Relaxed point defects in Nb2O5 (P41212)

Each is one defect in a periodic cell, named by the atoms that it adds and removes. Nearby atoms may have rearranged, and its site needn't be the most stable one. Unless it was free, the lattice is the bulk crystal's, which may come from another functional.

One O vacancy (Nb64O159, charge +2), loosely relaxed in r2SCAN:
223
Lattice="7.8023 7.8023 0 -7.8023 7.8023 0 0 0 25.7025" pbc="T T T"
O -2.891 4.895 0.005
O 1.018 4.926 0.012
O 4.906 4.917 0.006
O 4.863 8.81 -0.001
O 1.013 12.678 0.007
O -6.398 8.826 0.085
O -3.288 8.816 0.106
O -0.927 0.96 1.723
O -0.922 8.761 1.721
Nb 0.851 0.967 1.87
O -4.783 4.788 1.938
Nb -2.7 4.863 1.879
O -0.885 4.861 1.928
Nb 1.211 4.874 1.883
O 3.019 4.936 1.947
Nb -2.693 8.767 1.884
Nb 1.116 8.766 1.876
O 2.978 8.757 1.919
Nb 4.873 8.765 1.871
Nb -2.699 12.667 1.878
O -0.884 12.672 1.924
Nb 1.21 12.656 1.881
O -2.872 2.897 2.341
O 1.124 2.884 2.327
O -3.011 6.844 2.31
O 0.979 6.839 2.341
O 4.931 6.839 2.342
O -6.665 6.859 2.318
O -2.996 10.7 2.317
O 0.979 10.699 2.339
O -3.116 8.771 3.944
O -2.915 4.871 4.047
O 0.916 4.868 4.043
O -6.752 8.77 3.981
O 0.948 8.771 4.022
O 4.841 8.771 4.028
O -2.914 12.67 4.05
O 0.915 12.673 4.035
O -1.036 2.848 4.426
O -1.071 6.9 4.413
O 6.766 6.879 4.417
O -1.069 10.628 4.421
Nb 0.778 2.924 4.544
O 2.846 2.976 4.541
O -4.958 6.747 4.543
Nb -3.141 6.8 4.538
Nb 0.752 6.82 4.532
O 2.848 6.817 4.476
Nb 4.669 6.816 4.539
Nb -3.14 10.739 4.542
Nb 0.753 10.717 4.531
O 2.848 10.716 4.475
Nb 4.67 10.719 4.539
Nb 0.778 14.615 4.541
O 0.9 2.943 6.419
O -2.93 2.96 6.409
O -2.918 6.897 6.405
O 0.906 6.861 6.406
O 4.873 6.863 6.408
O -2.918 10.741 6.412
O 0.91 10.773 6.405
O 0.896 14.691 6.414
O 1.01 1.071 8.311
Nb -2.905 3.166 8.329
Nb 0.992 3.165 8.336
O -2.903 4.973 8.289
O 1.005 4.971 8.288
O 4.899 4.971 8.294
Nb -6.81 7.067 8.336
Nb -2.903 7.068 8.329
Nb 0.992 7.067 8.327
Nb 4.898 7.066 8.329
O -2.906 8.874 8.322
O 1.006 8.874 8.285
O 4.897 8.873 8.3
Nb -2.903 10.966 8.33
Nb 0.993 10.969 8.327
O 1.005 12.776 8.286
O -0.96 2.967 8.797
O 2.944 2.968 8.785
O -4.858 6.863 8.783
O -0.958 6.866 8.794
O 2.942 6.865 8.782
O 6.842 6.867 8.797
O -0.956 10.77 8.795
O 2.943 10.77 8.783
O 0.992 2.889 10.468
O -2.908 6.785 10.466
O 0.992 6.789 10.461
O 4.893 6.787 10.465
O -2.907 10.694 10.467
O 0.993 10.69 10.463
O 4.892 10.692 10.465
O 0.992 14.59 10.467
O -0.943 4.783 10.928
O 2.951 4.782 10.918
O -4.847 8.683 10.917
O -0.945 8.684 10.922
O 2.953 8.683 10.914
O 6.857 8.684 10.925
O -0.943 12.585 10.928
O 2.953 12.584 10.918
Nb -0.959 2.692 10.966
Nb -4.857 6.591 10.959
Nb -0.957 6.593 10.964
Nb 2.943 6.592 10.958
Nb -4.857 10.493 10.959
Nb -0.956 10.494 10.965
Nb 2.943 10.493 10.959
Nb -0.959 14.395 10.966
O -4.913 6.782 12.848
O 2.888 6.786 12.848
O -4.912 10.684 12.848
O 2.888 10.682 12.849
O -1.017 2.881 12.855
O -1.011 6.788 12.854
O 6.787 6.786 12.855
O -1.011 10.681 12.855
Nb 2.695 2.937 14.749
Nb -5.106 6.839 14.749
Nb 2.696 6.839 14.749
Nb 2.696 10.74 14.75
Nb -1.205 2.935 14.757
O 0.883 2.944 14.758
O -3.017 6.847 14.759
Nb -1.205 6.839 14.755
O 0.884 6.844 14.76
O 4.785 6.846 14.762
Nb 6.597 6.839 14.756
O -3.017 10.742 14.76
Nb -1.205 10.737 14.757
O 0.884 10.746 14.761
O 4.785 10.743 14.763
O 0.883 14.646 14.758
O -1.012 4.886 15.236
O 2.892 4.887 15.228
O -4.913 8.787 15.229
O -1.005 8.786 15.243
O 2.889 8.788 15.236
O 6.792 8.786 15.241
O -1.011 12.687 15.237
O 2.892 12.688 15.231
O -0.937 2.934 16.915
O -4.838 6.837 16.905
O -0.937 6.837 16.913
O 2.965 6.838 16.906
O -4.838 10.738 16.905
O -0.936 10.735 16.915
O 2.965 10.737 16.907
O -0.936 14.639 16.914
Nb -0.74 0.986 17.391
Nb -4.642 4.889 17.379
O -2.831 4.894 17.386
Nb -0.74 4.888 17.382
O 1.071 4.894 17.382
Nb 3.161 4.889 17.377
O -6.73 8.796 17.382
Nb -4.643 8.79 17.377
O -2.831 8.797 17.379
Nb -0.744 8.787 17.393
O 1.068 8.795 17.406
Nb 3.161 8.79 17.38
O 4.974 8.796 17.406
O -2.83 12.696 17.383
Nb -0.741 12.689 17.383
O 1.07 12.696 17.385
O -0.902 0.926 19.303
O -0.933 4.841 19.29
O 2.965 4.84 19.282
O -4.827 8.734 19.286
O -0.961 8.722 19.304
O 2.964 8.735 19.288
O -0.937 12.631 19.29
O 2.962 12.637 19.285
O -0.991 2.831 21.231
Nb -0.985 4.644 21.171
Nb 2.915 4.642 21.164
O -4.885 6.74 21.218
O 2.905 6.732 21.229
Nb -0.995 8.546 21.186
Nb 2.919 8.543 21.169
Nb 6.842 8.547 21.188
Nb -4.873 8.55 21.17
O -4.888 10.633 21.21
O -0.978 10.633 21.25
O 2.903 10.637 21.226
Nb -0.985 12.444 21.173
Nb 2.914 12.447 21.168
O -0.977 14.538 21.241
O -0.993 6.735 21.25
O -2.935 4.842 21.666
O 0.968 4.822 21.667
O -6.814 8.744 21.716
O 0.959 8.738 21.666
O 4.882 8.737 21.658
O -2.932 8.752 21.72
O -2.933 12.635 21.663
O 0.969 12.659 21.67
O -4.888 4.949 23.343
O -0.982 4.905 23.345
O 2.919 4.879 23.342
O -4.87 8.814 23.342
O 2.925 8.819 23.327
O -0.984 12.721 23.344
O -0.963 1.016 23.387
O -0.993 8.805 23.415
Nb 1.008 1.198 23.839
O -2.947 3.024 23.823
Nb -2.941 5.117 23.8
Nb 0.96 5.113 23.8
Nb 4.855 5.112 23.798
O 0.98 6.915 23.82
O 4.855 6.919 23.822
Nb 0.973 9.019 23.785
Nb 4.878 9.017 23.775
O 0.966 10.826 23.822
Nb 0.956 12.916 23.803
O 0.94 3.001 23.91
O -6.887 6.929 23.937
O -2.895 6.926 23.884
Nb -2.951 9.004 23.861
O -2.893 10.805 23.881
O 1.073 8.809 25.699

One O vacancy (Nb64O159, charge +1, atomic moments summing to 0.9 μB), loosely relaxed in r2SCAN:
223
Lattice="7.8023 7.8023 0 -7.8023 7.8023 0 0 0 25.7025" pbc="T T T"
O -2.897 4.892 -0.002
O 1.016 4.933 0.004
O 4.901 4.927 0
O 1.011 12.67 0
O -6.393 8.825 0.077
O -3.276 8.818 0.098
O -0.923 0.96 1.719
O -0.916 8.765 1.72
Nb 0.856 0.965 1.872
O -4.791 4.824 1.935
Nb -2.72 4.854 1.886
O -0.891 4.864 1.921
Nb 1.189 4.878 1.89
O 3.012 4.899 1.942
Nb -2.687 8.768 1.889
Nb 1.128 8.764 1.879
O 2.982 8.766 1.906
Nb 4.884 8.764 1.875
Nb 1.189 12.649 1.888
Nb -2.719 12.677 1.886
O -0.891 12.673 1.918
O 1.11 2.886 2.34
O -2.991 6.845 2.328
O -6.679 6.855 2.332
O -2.976 10.699 2.335
O -2.882 2.914 2.358
O 1.001 6.827 2.36
O 4.917 6.822 2.36
O 0.998 10.71 2.359
O -3.125 8.771 3.949
O -6.755 8.77 3.987
O 0.94 8.77 4.025
O 4.834 8.77 4.031
O 0.908 12.674 4.046
O -2.924 4.874 4.056
O 0.908 4.865 4.052
O -2.924 12.666 4.06
O -1.043 2.843 4.446
O -1.074 6.898 4.432
O 6.76 6.883 4.437
O -1.073 10.629 4.442
Nb 0.774 2.921 4.535
Nb -3.143 6.802 4.531
Nb 0.752 6.819 4.525
O 2.843 6.817 4.498
Nb 4.666 6.817 4.53
Nb -3.142 10.737 4.536
Nb 0.753 10.715 4.525
O 2.844 10.714 4.496
Nb 4.666 10.718 4.529
Nb 0.775 14.615 4.531
O 2.841 2.973 4.555
O -4.962 6.75 4.558
O 0.901 2.946 6.423
O -2.933 2.968 6.412
O -2.92 6.903 6.411
O 0.906 6.863 6.412
O 4.871 6.861 6.414
O -2.921 10.74 6.418
O 0.911 10.774 6.411
O 0.897 14.691 6.417
O 1.011 1.071 8.328
Nb -2.906 3.164 8.32
Nb 0.99 3.162 8.328
O -2.9 4.974 8.309
O 1.005 4.971 8.306
O 4.902 4.97 8.312
Nb -6.812 7.065 8.327
Nb -2.905 7.065 8.323
Nb 0.992 7.063 8.321
Nb 4.897 7.063 8.321
O -2.905 8.873 8.342
O 1.008 8.873 8.304
O 4.899 8.873 8.316
Nb -2.904 10.963 8.324
Nb 0.992 10.966 8.321
O 1.005 12.776 8.305
O -0.961 2.967 8.8
O 2.944 2.969 8.789
O -4.859 6.862 8.786
O -0.958 6.867 8.798
O 2.942 6.865 8.785
O 6.842 6.867 8.799
O -0.957 10.769 8.799
O 2.943 10.77 8.786
O 0.991 2.889 10.473
O -2.908 6.786 10.472
O 0.992 6.79 10.467
O 4.892 6.787 10.47
O -2.908 10.696 10.474
O 0.992 10.691 10.468
O 4.892 10.693 10.471
O 0.992 14.591 10.472
O -0.943 4.784 10.937
O 2.95 4.783 10.927
O -4.848 8.684 10.924
O -0.946 8.685 10.931
O 2.953 8.684 10.922
O 6.856 8.685 10.933
O -0.944 12.586 10.937
O 2.951 12.585 10.927
Nb -0.96 2.693 10.962
Nb -4.858 6.593 10.955
Nb -0.957 6.595 10.961
Nb 2.943 6.594 10.955
Nb -4.858 10.495 10.956
Nb -0.956 10.495 10.962
Nb 2.943 10.495 10.956
Nb -0.959 14.396 10.962
O -4.912 6.785 12.849
O 2.889 6.788 12.848
O -4.912 10.685 12.849
O 2.889 10.683 12.85
O -1.016 2.882 12.856
O -1.011 6.79 12.855
O 6.788 6.788 12.856
O -1.01 10.683 12.856
Nb 2.698 2.938 14.747
Nb -5.104 6.839 14.747
Nb 2.698 6.839 14.747
Nb 2.698 10.741 14.748
Nb -1.203 2.935 14.755
O 0.885 2.943 14.759
O -3.016 6.846 14.761
Nb -1.202 6.839 14.754
O 0.886 6.843 14.762
O 4.786 6.846 14.763
Nb 6.6 6.839 14.755
O -3.016 10.742 14.762
Nb -1.202 10.737 14.755
O 0.886 10.746 14.762
O 4.786 10.742 14.764
O 0.885 14.645 14.76
O -1.011 4.885 15.233
O 2.893 4.887 15.225
O -4.912 8.787 15.226
O -1.004 8.786 15.24
O 2.89 8.788 15.233
O 6.793 8.786 15.239
O -1.01 12.687 15.234
O 2.893 12.688 15.228
O -0.936 2.933 16.914
O -4.837 6.837 16.905
O -0.936 6.837 16.913
O 2.966 6.838 16.905
O -4.837 10.738 16.904
O -0.935 10.735 16.915
O 2.966 10.737 16.907
O -0.936 14.639 16.914
Nb -0.74 0.985 17.394
Nb -4.643 4.889 17.382
O -2.83 4.893 17.381
Nb -0.741 4.887 17.384
O 1.071 4.893 17.376
Nb 3.16 4.89 17.378
O -6.729 8.796 17.377
Nb -4.643 8.79 17.378
O -2.83 8.796 17.373
Nb -0.744 8.787 17.395
O 1.069 8.795 17.4
Nb 3.161 8.79 17.382
O 4.975 8.795 17.4
O -2.829 12.696 17.378
Nb -0.741 12.689 17.385
O 1.071 12.696 17.379
O -0.899 0.928 19.301
O -0.932 4.841 19.286
O 2.965 4.841 19.278
O -4.826 8.736 19.282
O -0.96 8.724 19.3
O 2.966 8.737 19.284
O -0.936 12.632 19.287
O 2.963 12.639 19.282
O -0.986 2.831 21.218
Nb -0.985 4.644 21.174
Nb 2.917 4.643 21.167
O -4.882 6.74 21.204
O -0.991 6.735 21.236
O 2.906 6.732 21.213
Nb -0.992 8.547 21.19
Nb 2.923 8.543 21.173
Nb 6.844 8.547 21.192
Nb -4.869 8.551 21.172
O -4.89 10.633 21.197
O -0.975 10.633 21.236
O 2.904 10.637 21.211
Nb -0.984 12.444 21.176
Nb 2.916 12.448 21.172
O -0.973 14.538 21.227
O 4.885 8.737 21.648
O -2.934 4.843 21.656
O 0.969 4.822 21.659
O -6.81 8.742 21.711
O 0.961 8.738 21.657
O -2.93 8.753 21.71
O -2.932 12.634 21.652
O 0.97 12.66 21.662
O -4.887 4.946 23.337
O -0.98 4.905 23.34
O 2.92 4.879 23.335
O -4.867 8.814 23.336
O 2.928 8.818 23.319
O -0.983 12.719 23.338
O -0.959 1.015 23.38
O -0.992 8.803 23.407
Nb 1.013 1.195 23.845
O -2.944 3.022 23.79
Nb -2.939 5.111 23.807
Nb 0.962 5.112 23.804
Nb 4.857 5.108 23.804
O 0.979 6.915 23.795
O 4.857 6.917 23.788
Nb 0.977 9.016 23.79
Nb 4.882 9.013 23.784
O 0.965 10.825 23.794
Nb 0.958 12.911 23.809
O 0.941 3 23.891
O -6.885 6.928 23.917
O -2.898 6.925 23.854
Nb -2.948 9 23.867
O -2.892 10.805 23.854
O 1.072 8.812 25.688
O 4.869 8.812 25.689

One Nb vacancy (Nb63O160, charge -5), loosely relaxed in r2SCAN:
223
Lattice="7.8023 7.8023 0 -7.8023 7.8023 0 0 0 25.7025" pbc="T T T"
O 0.926 1.128 0.021
O 0.987 5 0.006
Nb 1.187 4.848 1.95
O -4.792 4.859 1.852
Nb -2.723 4.875 1.914
O -0.908 4.862 1.872
O 3.015 4.866 1.863
O -4.762 8.717 1.887
O -0.892 8.718 1.85
O 2.912 8.734 1.869
Nb -3.017 8.775 1.885
Nb 1.021 8.788 1.91
Nb 5.078 8.773 1.902
Nb -2.724 12.674 1.912
O -0.907 12.659 1.865
Nb 1.184 12.725 1.941
O 6.819 8.754 2.062
O -2.943 2.943 2.402
O 0.992 3.007 2.433
O -2.875 6.792 2.428
O 0.99 6.815 2.441
O 4.869 6.795 2.407
O -2.883 10.747 2.416
O 0.98 10.743 2.431
O 0.993 14.553 2.438
O -2.96 4.867 4.068
O 0.964 4.923 4.088
O 4.847 4.871 4.065
O -2.974 8.772 4.107
O 0.945 8.783 4.103
O 4.813 8.77 4.093
O 0.964 12.635 4.088
Nb 0.751 2.84 4.337
Nb 0.752 14.714 4.352
O -1.071 2.933 4.529
Nb -3.148 6.818 4.519
Nb 0.754 6.819 4.515
Nb 4.668 6.822 4.518
O 6.735 6.799 4.544
Nb -3.149 10.715 4.519
Nb 0.754 10.74 4.523
Nb 4.668 10.711 4.517
O 2.846 2.96 4.554
O -4.956 6.771 4.569
O -1.065 6.816 4.625
O 2.855 6.817 4.615
O -6.82 8.778 4.551
O -1.066 10.72 4.619
O 2.853 10.714 4.613
O 0.951 3.207 6.382
O 0.948 14.47 6.415
O -2.926 2.966 6.451
O -2.961 6.844 6.457
O 0.969 6.873 6.47
O 4.863 6.855 6.456
O -2.978 10.78 6.453
O 0.96 10.789 6.475
Nb 0.98 3.141 8.194
Nb -6.822 7.01 8.2
O 0.963 1.054 8.27
Nb -2.91 3.14 8.313
Nb -2.926 7.04 8.316
Nb 0.984 7.012 8.32
Nb 4.89 7.043 8.316
Nb -2.932 10.945 8.316
Nb 0.983 10.926 8.33
O -2.94 4.955 8.415
O 4.866 4.959 8.417
O -2.923 8.858 8.401
O 4.862 8.859 8.41
O 0.967 4.957 8.524
O 0.96 8.841 8.461
O 0.965 12.74 8.51
O -0.971 2.944 8.788
O 2.917 2.939 8.788
O -0.981 6.845 8.821
O -4.885 6.856 8.791
O 2.929 6.851 8.824
O 6.831 6.852 8.793
O -0.984 10.746 8.818
O 2.929 10.741 8.819
O 0.974 2.856 10.511
O -2.936 6.78 10.503
O 4.884 6.779 10.504
O -2.937 10.697 10.501
O 0.975 10.666 10.543
O 4.883 10.7 10.501
O 0.975 14.628 10.506
O 0.976 6.811 10.556
Nb -0.953 2.689 10.93
Nb -4.895 6.595 10.933
Nb -0.975 6.589 10.949
Nb -4.897 10.493 10.93
Nb -0.982 10.491 10.946
Nb -0.951 14.396 10.932
O -0.979 4.778 10.975
O 2.936 4.778 10.974
Nb 2.934 6.59 10.954
O -4.846 8.681 10.964
O -1.006 8.68 10.985
O 2.965 8.681 10.989
O 6.797 8.681 10.964
Nb 2.939 10.493 10.953
O -0.969 12.584 10.969
O 2.923 12.585 10.963
O -1.014 2.882 12.85
O 2.88 2.881 12.85
O -4.922 6.789 12.851
O -1.031 6.784 12.861
O 2.904 6.781 12.865
O 6.791 6.79 12.85
O -1.03 10.699 12.858
O 2.905 10.705 12.862
Nb -1.198 2.933 14.734
Nb 2.701 2.931 14.736
Nb -5.102 6.843 14.738
Nb -1.203 6.836 14.747
Nb 2.701 6.835 14.75
Nb 6.603 6.844 14.734
Nb -1.202 10.743 14.743
Nb 2.701 10.743 14.747
O 0.883 2.947 14.774
O -3.02 6.843 14.778
O 0.883 6.84 14.762
O 4.786 6.845 14.776
O -3.02 10.746 14.775
O 0.883 10.747 14.759
O 4.786 10.744 14.776
O 0.883 14.641 14.774
O -1.009 4.884 15.208
O 2.891 4.882 15.209
O -4.916 8.786 15.205
O -1.006 8.788 15.202
O 2.885 8.787 15.203
O 6.802 8.787 15.202
O -1.009 12.691 15.207
O 2.891 12.691 15.21
O -0.942 2.934 16.903
O -4.849 6.839 16.908
O -0.941 6.835 16.906
O 2.955 6.833 16.906
O -4.849 10.735 16.906
O -0.94 10.741 16.901
O 2.954 10.741 16.905
O -0.943 14.64 16.904
O -2.837 4.895 17.331
O 1.066 4.894 17.342
O -2.835 8.794 17.312
O 1.066 8.792 17.336
O 4.965 8.793 17.297
O -2.835 12.692 17.33
O 1.065 12.694 17.338
Nb -0.757 0.987 17.397
Nb -4.654 4.894 17.386
Nb -0.753 4.882 17.383
Nb 3.148 4.88 17.384
O -6.738 8.792 17.353
Nb -4.654 8.789 17.404
Nb -0.755 8.791 17.381
Nb 3.149 8.79 17.382
Nb -0.754 12.696 17.381
O -0.944 8.763 19.249
O -0.943 4.832 19.255
O 2.977 4.831 19.257
O -4.831 4.852 19.26
O -4.796 8.752 19.269
O 2.997 8.757 19.252
O 6.827 8.752 19.258
O -0.936 12.653 19.256
O -0.974 2.843 21.126
O -4.827 6.739 21.133
O -0.983 6.739 21.095
O 2.978 6.739 21.098
O -4.83 10.646 21.132
O -0.96 10.647 21.116
O 2.954 10.646 21.115
O -0.977 14.541 21.124
Nb -0.959 4.652 21.183
Nb 2.927 4.651 21.184
Nb 2.949 8.55 21.182
Nb -4.896 8.552 21.214
Nb -0.969 8.55 21.178
Nb 6.865 8.552 21.2
Nb -0.964 12.457 21.179
Nb 2.932 12.457 21.185
O -6.812 8.739 21.507
O -2.911 4.843 21.619
O 0.991 4.863 21.574
O 0.999 8.741 21.565
O -2.904 8.755 21.603
O 4.898 8.758 21.612
O -2.906 12.655 21.617
O 0.991 12.662 21.6
O -0.956 1.004 23.301
O -4.858 4.903 23.311
O -0.967 4.921 23.3
O 2.948 4.925 23.306
O -4.856 8.815 23.319
O -0.954 8.802 23.281
O 2.96 8.798 23.292
O -0.957 12.713 23.309
O -2.902 3.025 23.721
O 1.001 3.058 23.68
O -6.794 6.902 23.713
O -2.909 6.917 23.701
O 0.999 6.896 23.652
O 4.907 6.914 23.717
O -2.893 10.834 23.694
O 1.005 10.798 23.66
Nb -2.912 5.103 23.811
Nb 4.886 5.098 23.811
Nb -2.915 9.011 23.797
Nb 0.995 8.956 23.806
Nb 4.91 9.005 23.808
Nb 0.985 12.878 23.835
Nb 0.984 5.037 23.85
Nb 0.979 1.177 24.004
O -2.857 8.847 25.639
O 1.015 8.847 25.644
O -2.882 4.943 25.686
O 4.909 4.924 25.685
O 4.959 8.826 25.661
O 0.988 12.697 25.686

One Nb vacancy (Nb63O160, charge -4, atomic moments summing to 0.9 μB), loosely relaxed in r2SCAN:
223
Lattice="7.8023 7.8023 0 -7.8023 7.8023 0 0 0 25.7025" pbc="T T T"
O 0.978 4.964 0.008
O -6.37 8.909 0.067
O -4.775 8.795 1.581
Nb -2.753 4.88 1.906
O -0.94 4.922 1.882
Nb 1.159 4.852 1.947
O 2.985 4.943 1.908
Nb -2.882 8.776 1.904
O -1.013 8.782 1.883
Nb 1.118 8.794 1.908
O 2.918 8.783 1.881
Nb 5.191 8.777 1.92
O -0.936 12.648 1.867
O 2.982 12.612 1.883
Nb -2.752 12.681 1.904
Nb 1.156 12.735 1.938
O -0.875 0.97 1.959
O -2.908 2.942 2.388
O 0.978 3.02 2.436
O -2.971 6.814 2.421
O 4.888 6.82 2.392
O 0.928 6.858 2.407
O 0.927 10.727 2.408
O -2.951 10.752 2.416
O 0.997 14.56 2.437
O -3.149 8.781 4.049
O -2.979 4.878 4.07
O 4.831 4.885 4.072
O 0.881 4.953 4.069
O 0.923 8.791 4.071
O 4.816 8.782 4.058
O 0.88 12.632 4.072
Nb 0.715 2.858 4.356
Nb 0.714 14.722 4.363
O 0.976 0.988 4.538
O -1.104 2.934 4.528
Nb -3.21 6.814 4.535
Nb 0.695 6.839 4.511
Nb 4.626 6.833 4.519
O 6.698 6.831 4.519
Nb -3.205 10.74 4.527
Nb 0.699 10.743 4.517
O 2.812 10.714 4.549
Nb 4.627 10.72 4.516
O 2.795 3.04 4.576
O -5.013 6.717 4.606
O 2.811 6.849 4.555
O -1.126 6.911 4.572
O -1.121 10.652 4.581
O 0.909 3.231 6.381
O 0.912 6.833 6.45
O -2.982 6.881 6.449
O 4.812 6.886 6.439
O -2.993 10.744 6.445
O 4.806 10.739 6.436
O 0.867 14.455 6.41
O 0.924 10.8 6.453
O 0.958 1.052 8.23
Nb 0.95 3.142 8.198
Nb -6.859 7.011 8.197
Nb -2.94 3.14 8.31
Nb -2.955 7.044 8.326
Nb 0.955 7.007 8.311
Nb 4.86 7.043 8.318
Nb -2.956 10.945 8.317
Nb 0.957 10.927 8.322
O -2.953 4.955 8.355
O 4.858 4.958 8.355
O 0.949 8.835 8.403
O -2.936 8.858 8.412
O 4.848 8.857 8.406
O 0.956 4.952 8.539
O 0.958 12.737 8.509
O -0.997 2.944 8.781
O 2.897 2.943 8.782
O -1.002 6.845 8.816
O 2.903 6.849 8.812
O -4.91 6.854 8.781
O 6.805 6.856 8.789
O -1.002 10.746 8.811
O 2.904 10.741 8.809
O 0.951 2.816 10.504
O -2.959 6.742 10.487
O 4.857 6.746 10.485
O 0.952 6.841 10.542
O -6.853 6.857 10.5
O 0.951 10.632 10.523
O -2.957 10.732 10.488
O 4.858 10.73 10.485
Nb -0.978 2.693 10.936
Nb -4.922 6.595 10.93
Nb -4.915 10.491 10.931
Nb -1.003 10.495 10.948
Nb -0.972 14.403 10.94
O -0.98 4.78 10.973
O 2.877 4.779 10.971
Nb -0.991 6.593 10.952
Nb 2.908 6.591 10.954
O -4.824 8.681 10.964
O -1.075 8.684 10.985
O 2.971 8.683 10.98
O 6.722 8.685 10.955
Nb 2.919 10.494 10.952
O -0.97 12.59 10.965
O 2.864 12.584 10.957
O 2.88 2.882 12.846
O -4.927 6.782 12.845
O -1.019 2.874 12.85
O -1.027 6.782 12.86
O 2.904 6.785 12.861
O 6.785 6.799 12.852
O -1.027 10.704 12.855
O 2.906 10.703 12.858
Nb -1.193 2.917 14.742
Nb 2.706 2.929 14.734
Nb -5.098 6.838 14.735
Nb -1.198 6.828 14.75
Nb 2.706 6.836 14.75
Nb 6.608 6.848 14.743
Nb -1.197 10.743 14.745
Nb 2.707 10.737 14.747
O 0.888 2.947 14.765
O -3.016 6.839 14.771
O 0.888 6.84 14.757
O 4.791 6.844 14.776
O -3.014 10.745 14.771
O 0.889 10.741 14.754
O 4.792 10.738 14.776
O 0.888 14.635 14.768
O -1.007 4.875 15.214
O 2.895 4.882 15.21
O -4.91 8.783 15.201
O -1.003 8.784 15.203
O 2.894 8.785 15.212
O 6.808 8.783 15.214
O -1.005 12.691 15.214
O 2.896 12.686 15.212
O -0.935 2.925 16.916
O -4.843 6.835 16.904
O -0.932 6.831 16.904
O 2.968 6.834 16.908
O -4.842 10.732 16.903
O -0.931 10.737 16.9
O 2.966 10.735 16.906
O -0.937 14.639 16.917
O -2.831 4.897 17.344
O 1.072 4.894 17.346
O -6.73 8.789 17.345
O -2.828 8.79 17.327
O 1.078 8.789 17.347
O 4.979 8.792 17.335
O -2.829 12.684 17.342
O 1.071 12.688 17.347
Nb -0.747 0.981 17.437
Nb -4.648 4.89 17.382
Nb -0.746 4.874 17.381
Nb 3.155 4.879 17.38
Nb -4.648 8.785 17.395
Nb -0.743 8.787 17.372
Nb 3.159 8.787 17.394
Nb -0.747 12.695 17.383
O -0.918 8.763 19.25
O -0.902 0.935 19.305
O -4.831 4.842 19.263
O -0.935 4.822 19.26
O 2.974 4.843 19.259
O -4.799 8.748 19.268
O 3.012 8.756 19.272
O -0.931 12.66 19.265
O -0.943 2.832 21.143
O -4.787 6.736 21.128
O -0.925 6.731 21.097
O 3.031 6.735 21.119
O -4.786 10.641 21.121
O -0.91 10.641 21.125
O 3.001 10.642 21.136
Nb -0.953 4.643 21.178
Nb 2.934 4.647 21.177
Nb -0.91 8.544 21.165
Nb 3.014 8.547 21.2
Nb -4.826 8.55 21.202
Nb -0.957 12.453 21.179
Nb 2.939 12.453 21.179
O -0.928 14.541 21.157
Nb 6.945 8.549 21.26
O -2.893 4.834 21.63
O 1.009 4.842 21.593
O -6.746 8.739 21.59
O -2.849 8.746 21.606
O 1.056 8.731 21.594
O -2.888 12.641 21.629
O 1.01 12.65 21.619
O 4.96 8.748 21.664
O -4.847 4.914 23.315
O -0.947 4.916 23.308
O 2.963 4.898 23.306
O -4.782 8.806 23.314
O -0.894 8.788 23.277
O 3.001 8.796 23.317
O -0.941 12.706 23.316
O -0.889 0.999 23.394
O 1.022 3.025 23.717
O -6.788 6.906 23.749
O -2.872 6.907 23.692
O 1.051 6.88 23.69
O 4.93 6.903 23.749
O -2.844 10.821 23.722
O 1.046 10.789 23.706
O -2.873 3.018 23.762
Nb 0.989 5.035 23.846
Nb -2.909 5.098 23.806
Nb 4.888 5.087 23.809
Nb -2.831 8.998 23.809
Nb 1.05 8.958 23.809
Nb 4.977 8.999 23.835
Nb 0.988 12.885 23.835
Nb 1.129 1.173 24.046
O -2.736 8.796 25.641
O 4.864 4.904 25.692
O -2.912 4.954 25.692
O 0.962 8.812 25.67
O 4.934 8.809 25.699
O 0.97 12.687 25.692
